Relaxed structures: AlAs0.3125P0.6875/AlP on AlAs0.3125P0.6875(001)

Each layer is strained to the substrate's lattice, and an alloy is one quasirandom cell.

A superlattice of the two layers (Al48As9P39), relaxed in r2SCAN:
96
Lattice="7.8164 0 0 0 7.8164 0 0 0 32.7609" pbc="T T T"
Al 3.945 0.001 0.636
Al 7.779 0.01 0.652
Al 3.911 3.907 0.68
Al 7.814 3.897 0.696
As 1.962 0.01 2.042
P 5.853 0.01 2.025
P 1.963 3.897 2.043
P 5.854 3.898 2.043
Al 5.821 1.946 3.404
Al 1.957 5.82 3.415
Al 5.859 5.87 3.365
Al 1.998 1.994 3.454
As 7.802 1.95 4.826
P 3.926 1.95 4.832
As 3.924 5.866 4.831
As 7.8 5.867 4.827
Al 3.911 0.04 6.246
Al 3.957 3.868 6.216
Al 7.815 0.002 6.28
Al 7.767 3.906 6.251
P 1.962 0.006 7.619
P 5.855 0.006 7.619
As 1.962 3.903 7.619
P 5.853 3.902 7.623
Al 1.954 1.914 9.018
Al 5.862 1.957 8.973
Al 1.96 5.904 9.01
Al 5.856 5.86 8.965
P 3.923 1.954 10.338
P 7.801 1.954 10.338
P 3.923 5.863 10.338
P 7.801 5.863 10.339
Al 3.957 0 11.672
Al 7.766 0.006 11.681
Al 3.911 3.908 11.69
Al 7.813 3.902 11.699
P 1.96 3.899 13.047
As 1.959 0.008 13.057
P 5.856 0.009 13.073
P 5.856 3.9 13.052
Al 5.82 1.962 14.431
Al 1.956 5.817 14.426
Al 5.86 5.856 14.394
Al 1.997 1.998 14.463
P 3.917 1.965 15.847
As 7.809 1.964 15.844
As 3.916 5.853 15.849
As 7.808 5.853 15.849
Al 3.908 0.041 17.239
Al 0 0.004 17.276
Al 3.917 3.868 17.257
Al 7.808 3.905 17.294
P 1.964 0.008 18.607
P 5.853 0.008 18.608
P 1.964 3.9 18.613
P 5.853 3.9 18.629
Al 5.861 1.95 19.972
Al 1.955 1.953 19.967
Al 1.964 5.864 19.951
Al 5.853 5.867 19.956
P 0.001 1.953 21.312
P 3.907 1.953 21.315
P 0.001 5.864 21.293
P 3.907 5.864 21.311
Al 0 3.912 22.65
Al 3.908 3.909 22.656
Al 0.001 7.813 22.652
Al 3.907 7.815 22.658
P 1.953 3.91 24.001
P 5.864 3.91 24.001
P 1.953 7.815 24.001
P 5.864 7.815 24.001
Al 1.953 1.953 25.345
Al 5.863 1.954 25.347
Al 1.954 5.863 25.347
Al 5.863 5.863 25.348
P 0.001 1.952 26.693
P 3.907 1.952 26.694
P 0.001 5.864 26.694
P 3.907 5.864 26.694
Al 0 0 28.043
Al 0.003 3.908 28.035
Al 3.905 3.909 28.037
Al 3.908 7.815 28.045
P 1.953 3.91 29.389
P 5.864 3.91 29.372
P 1.953 7.815 29.394
P 5.864 7.815 29.392
Al 1.953 1.956 30.736
Al 5.863 1.965 30.723
Al 1.95 5.86 30.743
Al 5.867 5.852 30.73
P 3.915 1.965 32.073
P 7.81 1.965 32.077
P 3.915 5.851 32.076
P 7.81 5.851 32.096
